Relaxed surfaces of Ni3Be2 (P4/mmm)

Miller indices refer to the conventional cell with roughly a = 2.5 Å, c = 14.0 Å. A slab's termination, or an adsorbate's site, needn't be the most stable one. Unless it was free, the lattice is the bulk crystal's, which may come from another functional.

A (001) slab (8 Be and 12 Ni atoms), relaxed in RPBE with the first 17 atoms held:
20
Lattice="2.594 0 0 0 2.594 0 0 0 40.5612" pbc="T T F"
Ni 0 0 5.738
Be 1.297 1.297 7.006
Ni 0 0 8.412
Be 1.297 1.297 9.74
Ni 0 0 11.087
Be 1.297 1.297 12.434
Ni 0 0 13.762
Be 1.297 1.297 15.14
Ni 0 0 16.434
Ni 1.297 1.297 18.165
Ni 0 0 19.896
Be 1.297 1.297 21.191
Ni 0 0 22.568
Be 1.297 1.297 23.896
Ni 0 0 25.243
Be 1.297 1.297 26.59
Ni 0 0 27.918
Be 1.297 1.297 29.294
Ni 0 0 30.594
Ni 1.297 1.297 32.266

A (001) slab with H added as an adsorbate (32 Be, 1 H and 48 Ni atoms), relaxed in RPBE with the first 68 atoms held:
81
Lattice="5.188 0 0 0 5.188 0 0 0 40.5612" pbc="T T F"
Ni 0 0 5.738
Ni 2.594 0 5.738
Ni 0 2.594 5.738
Ni 2.594 2.594 5.738
Be 1.297 1.297 7.006
Be 3.891 1.297 7.006
Be 1.297 3.891 7.006
Be 3.891 3.891 7.006
Ni 0 0 8.412
Ni 2.594 0 8.412
Ni 0 2.594 8.412
Ni 2.594 2.594 8.412
Be 1.297 1.297 9.74
Be 3.891 1.297 9.74
Be 1.297 3.891 9.74
Be 3.891 3.891 9.74
Ni 0 0 11.087
Ni 2.594 0 11.087
Ni 0 2.594 11.087
Ni 2.594 2.594 11.087
Be 1.297 1.297 12.434
Be 3.891 1.297 12.434
Be 1.297 3.891 12.434
Be 3.891 3.891 12.434
Ni 0 0 13.762
Ni 2.594 0 13.762
Ni 0 2.594 13.762
Ni 2.594 2.594 13.762
Be 1.297 1.297 15.14
Be 3.891 1.297 15.14
Be 1.297 3.891 15.14
Be 3.891 3.891 15.14
Ni 0 0 16.434
Ni 2.594 0 16.434
Ni 0 2.594 16.434
Ni 2.594 2.594 16.434
Ni 1.297 1.297 18.165
Ni 3.891 1.297 18.165
Ni 1.297 3.891 18.165
Ni 3.891 3.891 18.165
Ni 0 0 19.896
Ni 2.594 0 19.896
Ni 0 2.594 19.896
Ni 2.594 2.594 19.896
Be 1.297 1.297 21.191
Be 3.891 1.297 21.191
Be 1.297 3.891 21.191
Be 3.891 3.891 21.191
Ni 0 0 22.568
Ni 2.594 0 22.568
Ni 0 2.594 22.568
Ni 2.594 2.594 22.568
Be 1.297 1.297 23.896
Be 3.891 1.297 23.896
Be 1.297 3.891 23.896
Be 3.891 3.891 23.896
Ni 0 0 25.243
Ni 2.594 0 25.243
Ni 0 2.594 25.243
Ni 2.594 2.594 25.243
Be 1.297 1.297 26.59
Be 3.891 1.297 26.59
Be 1.297 3.891 26.59
Be 3.891 3.891 26.59
Ni 0 0 27.918
Ni 2.594 0 27.918
Ni 0 2.594 27.918
Ni 2.594 2.594 27.918
Be 1.302 1.302 29.291
Be 3.886 1.302 29.291
Be 1.302 3.886 29.291
Be 3.886 3.886 29.291
Ni 0 0 30.569
Ni 2.594 0 30.588
Ni 0 2.594 30.588
Ni 2.594 2.594 30.622
Ni 1.289 1.289 32.291
Ni 3.899 1.289 32.291
Ni 1.289 3.899 32.291
Ni 3.899 3.899 32.291
H 0 0 32.69

A (001) slab with H added as an adsorbate (32 Be, 1 H and 48 Ni atoms), relaxed in RPBE with the first 68 atoms held:
81
Lattice="5.188 0 0 0 5.188 0 0 0 40.5612" pbc="T T F"
Ni 0 0 5.738
Ni 2.594 0 5.738
Ni 0 2.594 5.738
Ni 2.594 2.594 5.738
Be 1.297 1.297 7.006
Be 3.891 1.297 7.006
Be 1.297 3.891 7.006
Be 3.891 3.891 7.006
Ni 0 0 8.412
Ni 2.594 0 8.412
Ni 0 2.594 8.412
Ni 2.594 2.594 8.412
Be 1.297 1.297 9.74
Be 3.891 1.297 9.74
Be 1.297 3.891 9.74
Be 3.891 3.891 9.74
Ni 0 0 11.087
Ni 2.594 0 11.087
Ni 0 2.594 11.087
Ni 2.594 2.594 11.087
Be 1.297 1.297 12.434
Be 3.891 1.297 12.434
Be 1.297 3.891 12.434
Be 3.891 3.891 12.434
Ni 0 0 13.762
Ni 2.594 0 13.762
Ni 0 2.594 13.762
Ni 2.594 2.594 13.762
Be 1.297 1.297 15.14
Be 3.891 1.297 15.14
Be 1.297 3.891 15.14
Be 3.891 3.891 15.14
Ni 0 0 16.434
Ni 2.594 0 16.434
Ni 0 2.594 16.434
Ni 2.594 2.594 16.434
Ni 1.297 1.297 18.165
Ni 3.891 1.297 18.165
Ni 1.297 3.891 18.165
Ni 3.891 3.891 18.165
Ni 0 0 19.896
Ni 2.594 0 19.896
Ni 0 2.594 19.896
Ni 2.594 2.594 19.896
Be 1.297 1.297 21.191
Be 3.891 1.297 21.191
Be 1.297 3.891 21.191
Be 3.891 3.891 21.191
Ni 0 0 22.568
Ni 2.594 0 22.568
Ni 0 2.594 22.568
Ni 2.594 2.594 22.568
Be 1.297 1.297 23.896
Be 3.891 1.297 23.896
Be 1.297 3.891 23.896
Be 3.891 3.891 23.896
Ni 0 0 25.243
Ni 2.594 0 25.243
Ni 0 2.594 25.243
Ni 2.594 2.594 25.243
Be 1.297 1.297 26.59
Be 3.891 1.297 26.59
Be 1.297 3.891 26.59
Be 3.891 3.891 26.59
Ni 0 0 27.918
Ni 2.594 0 27.918
Ni 0 2.594 27.918
Ni 2.594 2.594 27.918
Be 1.297 1.305 29.296
Be 3.891 1.293 29.29
Be 1.297 3.883 29.296
Be 3.891 3.895 29.29
Ni 2.595 0 30.587
Ni 5.187 0 30.587
Ni 2.603 2.594 30.606
Ni 5.179 2.594 30.606
Ni 1.297 1.272 32.305
Ni 3.891 1.305 32.275
Ni 1.297 3.916 32.305
Ni 3.891 3.883 32.275
H 1.297 0 33.311

A (001) slab with H added as an adsorbate (32 Be, 1 H and 48 Ni atoms), relaxed in RPBE with the first 68 atoms held:
81
Lattice="5.188 0 0 0 5.188 0 0 0 40.5612" pbc="T T F"
Ni 1.297 1.297 5.794
Ni 3.891 1.297 5.794
Ni 1.297 3.891 5.794
Ni 3.891 3.891 5.794
Ni 0 0 7.467
Ni 2.594 0 7.467
Ni 0 2.594 7.467
Ni 2.594 2.594 7.467
Be 1.297 1.297 8.766
Be 3.891 1.297 8.766
Be 1.297 3.891 8.766
Be 3.891 3.891 8.766
Ni 0 0 10.143
Ni 2.594 0 10.143
Ni 0 2.594 10.143
Ni 2.594 2.594 10.143
Be 1.297 1.297 11.471
Be 3.891 1.297 11.471
Be 1.297 3.891 11.471
Be 3.891 3.891 11.471
Ni 0 0 12.818
Ni 2.594 0 12.818
Ni 0 2.594 12.818
Ni 2.594 2.594 12.818
Be 1.297 1.297 14.165
Be 3.891 1.297 14.165
Be 1.297 3.891 14.165
Be 3.891 3.891 14.165
Ni 0 0 15.493
Ni 2.594 0 15.493
Ni 0 2.594 15.493
Ni 2.594 2.594 15.493
Be 1.297 1.297 16.87
Be 3.891 1.297 16.87
Be 1.297 3.891 16.87
Be 3.891 3.891 16.87
Ni 0 0 18.165
Ni 2.594 0 18.165
Ni 0 2.594 18.165
Ni 2.594 2.594 18.165
Ni 1.297 1.297 19.896
Ni 3.891 1.297 19.896
Ni 1.297 3.891 19.896
Ni 3.891 3.891 19.896
Ni 0 0 21.627
Ni 2.594 0 21.627
Ni 0 2.594 21.627
Ni 2.594 2.594 21.627
Be 1.297 1.297 22.922
Be 3.891 1.297 22.922
Be 1.297 3.891 22.922
Be 3.891 3.891 22.922
Ni 0 0 24.299
Ni 2.594 0 24.299
Ni 0 2.594 24.299
Ni 2.594 2.594 24.299
Be 1.297 1.297 25.627
Be 3.891 1.297 25.627
Be 1.297 3.891 25.627
Be 3.891 3.891 25.627
Ni 0 0 26.974
Ni 2.594 0 26.974
Ni 0 2.594 26.974
Ni 2.594 2.594 26.974
Be 1.297 1.297 28.321
Be 3.891 1.297 28.321
Be 1.297 3.891 28.321
Be 3.891 3.891 28.321
Ni 0 0 29.648
Ni 2.594 2.594 29.636
Ni 2.594 0 29.653
Ni 0 2.594 29.653
Be 1.308 1.308 31.038
Be 3.88 1.308 31.038
Be 1.308 3.88 31.038
Be 3.88 3.88 31.038
Ni 0 0 32.27
Ni 2.594 0 32.329
Ni 0 2.594 32.329
Ni 2.594 2.594 32.304
H 0 0 33.764

A (001) slab with OH added as an adsorbate (32 Be, 1 H, 48 Ni and 1 O atoms), relaxed in RPBE with the first 68 atoms held:
82
Lattice="5.188 0 0 0 5.188 0 0 0 40.5612" pbc="T T F"
Ni 0 0 5.738
Ni 2.594 0 5.738
Ni 0 2.594 5.738
Ni 2.594 2.594 5.738
Be 1.297 1.297 7.006
Be 3.891 1.297 7.006
Be 1.297 3.891 7.006
Be 3.891 3.891 7.006
Ni 0 0 8.412
Ni 2.594 0 8.412
Ni 0 2.594 8.412
Ni 2.594 2.594 8.412
Be 1.297 1.297 9.74
Be 3.891 1.297 9.74
Be 1.297 3.891 9.74
Be 3.891 3.891 9.74
Ni 0 0 11.087
Ni 2.594 0 11.087
Ni 0 2.594 11.087
Ni 2.594 2.594 11.087
Be 1.297 1.297 12.434
Be 3.891 1.297 12.434
Be 1.297 3.891 12.434
Be 3.891 3.891 12.434
Ni 0 0 13.762
Ni 2.594 0 13.762
Ni 0 2.594 13.762
Ni 2.594 2.594 13.762
Be 1.297 1.297 15.14
Be 3.891 1.297 15.14
Be 1.297 3.891 15.14
Be 3.891 3.891 15.14
Ni 0 0 16.434
Ni 2.594 0 16.434
Ni 0 2.594 16.434
Ni 2.594 2.594 16.434
Ni 1.297 1.297 18.165
Ni 3.891 1.297 18.165
Ni 1.297 3.891 18.165
Ni 3.891 3.891 18.165
Ni 0 0 19.896
Ni 2.594 0 19.896
Ni 0 2.594 19.896
Ni 2.594 2.594 19.896
Be 1.297 1.297 21.191
Be 3.891 1.297 21.191
Be 1.297 3.891 21.191
Be 3.891 3.891 21.191
Ni 0 0 22.568
Ni 2.594 0 22.568
Ni 0 2.594 22.568
Ni 2.594 2.594 22.568
Be 1.297 1.297 23.896
Be 3.891 1.297 23.896
Be 1.297 3.891 23.896
Be 3.891 3.891 23.896
Ni 0 0 25.243
Ni 2.594 0 25.243
Ni 0 2.594 25.243
Ni 2.594 2.594 25.243
Be 1.297 1.297 26.59
Be 3.891 1.297 26.59
Be 1.297 3.891 26.59
Be 3.891 3.891 26.59
Ni 0 0 27.918
Ni 2.594 0 27.918
Ni 0 2.594 27.918
Ni 2.594 2.594 27.918
Be 1.301 1.298 29.283
Be 3.887 1.298 29.283
Be 1.288 3.89 29.312
Be 3.9 3.89 29.312
Ni 0 0.018 30.593
Ni 2.594 0.024 30.6
Ni 0 2.577 30.595
Ni 2.594 2.569 30.609
Ni 1.316 3.895 32.219
Ni 3.872 3.895 32.219
Ni 1.329 1.289 32.399
Ni 3.859 1.289 32.399
O 0 1.35 33.799
H 0 0.502 34.284

A (001) slab with OH added as an adsorbate (32 Be, 1 H, 48 Ni and 1 O atoms), relaxed in RPBE with the first 68 atoms held:
82
Lattice="5.188 0 0 0 5.188 0 0 0 40.5612" pbc="T T F"
Ni 0 0 5.738
Ni 2.594 0 5.738
Ni 0 2.594 5.738
Ni 2.594 2.594 5.738
Be 1.297 1.297 7.006
Be 3.891 1.297 7.006
Be 1.297 3.891 7.006
Be 3.891 3.891 7.006
Ni 0 0 8.412
Ni 2.594 0 8.412
Ni 0 2.594 8.412
Ni 2.594 2.594 8.412
Be 1.297 1.297 9.74
Be 3.891 1.297 9.74
Be 1.297 3.891 9.74
Be 3.891 3.891 9.74
Ni 0 0 11.087
Ni 2.594 0 11.087
Ni 0 2.594 11.087
Ni 2.594 2.594 11.087
Be 1.297 1.297 12.434
Be 3.891 1.297 12.434
Be 1.297 3.891 12.434
Be 3.891 3.891 12.434
Ni 0 0 13.762
Ni 2.594 0 13.762
Ni 0 2.594 13.762
Ni 2.594 2.594 13.762
Be 1.297 1.297 15.14
Be 3.891 1.297 15.14
Be 1.297 3.891 15.14
Be 3.891 3.891 15.14
Ni 0 0 16.434
Ni 2.594 0 16.434
Ni 0 2.594 16.434
Ni 2.594 2.594 16.434
Ni 1.297 1.297 18.165
Ni 3.891 1.297 18.165
Ni 1.297 3.891 18.165
Ni 3.891 3.891 18.165
Ni 0 0 19.896
Ni 2.594 0 19.896
Ni 0 2.594 19.896
Ni 2.594 2.594 19.896
Be 1.297 1.297 21.191
Be 3.891 1.297 21.191
Be 1.297 3.891 21.191
Be 3.891 3.891 21.191
Ni 0 0 22.568
Ni 2.594 0 22.568
Ni 0 2.594 22.568
Ni 2.594 2.594 22.568
Be 1.297 1.297 23.896
Be 3.891 1.297 23.896
Be 1.297 3.891 23.896
Be 3.891 3.891 23.896
Ni 0 0 25.243
Ni 2.594 0 25.243
Ni 0 2.594 25.243
Ni 2.594 2.594 25.243
Be 1.297 1.297 26.59
Be 3.891 1.297 26.59
Be 1.297 3.891 26.59
Be 3.891 3.891 26.59
Ni 0 0 27.918
Ni 2.594 0 27.918
Ni 0 2.594 27.918
Ni 2.594 2.594 27.918
Be 1.313 1.313 29.299
Be 3.875 1.313 29.299
Be 1.313 3.875 29.299
Be 3.875 3.875 29.299
Ni 0 0 30.518
Ni 2.594 0 30.597
Ni 0 2.594 30.597
Ni 2.594 2.594 30.683
Ni 1.298 1.298 32.319
Ni 3.89 1.298 32.319
Ni 1.298 3.89 32.319
Ni 3.89 3.89 32.319
O 0 0 33.4
H 0 0 34.376

A (001) slab with OH added as an adsorbate (32 Be, 1 H, 48 Ni and 1 O atoms), relaxed in RPBE with the first 68 atoms held:
82
Lattice="5.188 0 0 0 5.188 0 0 0 40.5612" pbc="T T F"
Ni 1.297 1.297 5.794
Ni 3.891 1.297 5.794
Ni 1.297 3.891 5.794
Ni 3.891 3.891 5.794
Ni 0 0 7.467
Ni 2.594 0 7.467
Ni 0 2.594 7.467
Ni 2.594 2.594 7.467
Be 1.297 1.297 8.766
Be 3.891 1.297 8.766
Be 1.297 3.891 8.766
Be 3.891 3.891 8.766
Ni 0 0 10.143
Ni 2.594 0 10.143
Ni 0 2.594 10.143
Ni 2.594 2.594 10.143
Be 1.297 1.297 11.471
Be 3.891 1.297 11.471
Be 1.297 3.891 11.471
Be 3.891 3.891 11.471
Ni 0 0 12.818
Ni 2.594 0 12.818
Ni 0 2.594 12.818
Ni 2.594 2.594 12.818
Be 1.297 1.297 14.165
Be 3.891 1.297 14.165
Be 1.297 3.891 14.165
Be 3.891 3.891 14.165
Ni 0 0 15.493
Ni 2.594 0 15.493
Ni 0 2.594 15.493
Ni 2.594 2.594 15.493
Be 1.297 1.297 16.87
Be 3.891 1.297 16.87
Be 1.297 3.891 16.87
Be 3.891 3.891 16.87
Ni 0 0 18.165
Ni 2.594 0 18.165
Ni 0 2.594 18.165
Ni 2.594 2.594 18.165
Ni 1.297 1.297 19.896
Ni 3.891 1.297 19.896
Ni 1.297 3.891 19.896
Ni 3.891 3.891 19.896
Ni 0 0 21.627
Ni 2.594 0 21.627
Ni 0 2.594 21.627
Ni 2.594 2.594 21.627
Be 1.297 1.297 22.922
Be 3.891 1.297 22.922
Be 1.297 3.891 22.922
Be 3.891 3.891 22.922
Ni 0 0 24.299
Ni 2.594 0 24.299
Ni 0 2.594 24.299
Ni 2.594 2.594 24.299
Be 1.297 1.297 25.627
Be 3.891 1.297 25.627
Be 1.297 3.891 25.627
Be 3.891 3.891 25.627
Ni 0 0 26.974
Ni 2.594 0 26.974
Ni 0 2.594 26.974
Ni 2.594 2.594 26.974
Be 1.297 1.297 28.321
Be 3.891 1.297 28.321
Be 1.297 3.891 28.321
Be 3.891 3.891 28.321
Ni 0.01 2.594 29.646
Ni 2.584 2.594 29.646
Ni 0.004 0 29.654
Ni 2.59 0 29.654
Be 3.891 1.283 30.997
Be 3.891 3.908 31.003
Be 1.297 1.24 31.062
Be 1.297 3.944 31.06
Ni 0.007 2.594 32.24
Ni 2.587 2.594 32.24
Ni 2.653 5.183 32.38
Ni 5.129 5.183 32.38
O 3.891 0.088 33.912
H 3.891 4.438 34.408
